Relaxed crystal structures

Ac2InTe (Cmcm), relaxed in r2SCAN+rVV10:
{"group": "Cmcm", "cell": {"a": 4.889, "b": 25.86, "c": 4.657}, "sites": [["Ac", "4c", 0, 0.0647, 0.25], ["Ac", "4c", 0, 0.3227, 0.25], ["In", "4c", 0, 0.4617, 0.25], ["Te", "4c", 0, 0.1932, 0.25]]}

Ac2InTe (Fm-3m), relaxed in r2SCAN+rVV10:
{"group": "Fm-3m", "cell": {"a": 8.192}, "sites": [["Ac", "8c", 0.25, 0.25, 0.25], ["In", "4a", 0, 0, 0], ["Te", "4b", 0.5, 0.5, 0.5]]}

Ac2InTe (R-3m), relaxed in r2SCAN+rVV10:
{"group": "R-3m", "cell": {"a": 4.603, "c": 25.273}, "sites": [["In", "3a", 0, 0, 0], ["Te", "3b", 0, 0, 0.5], ["Ac", "6c", 0, 0, 0.2502]]}

NaInTe2 (Ibam), relaxed in r2SCANh:
{"group": "Ibam", "cell": {"a": 7.931, "b": 8.953, "c": 7.239}, "sites": [["Na", "4a", 0, 0, 0.25], ["In", "4b", 0.5, 0, 0.25], ["Te", "8j", 0.1979, 0.6657, 0]]}

NaInSn2 (P212121), relaxed in r2SCAN+rVV10:
{"group": "P2_12_12_1", "cell": {"a": 6.313, "b": 6.514, "c": 11.473}, "sites": [["Na", "4a", 0.1162, 0.1233, 0.434], ["In", "4a", 0.1038, 0.5861, 0.6093], ["Sn", "4a", 0.0638, 0.1166, 0.1228], ["Sn", "4a", 0.2251, 0.2241, 0.7355]]}

NaInSn2 (P212121), relaxed in r2SCANh:
{"group": "P2_12_12_1", "cell": {"a": 6.335, "b": 6.535, "c": 11.482}, "sites": [["Na", "4a", 0.1128, 0.1188, 0.4346], ["In", "4a", 0.1006, 0.589, 0.6107], ["Sn", "4a", 0.067, 0.1151, 0.1221], ["Sn", "4a", 0.2291, 0.2279, 0.7359]]}
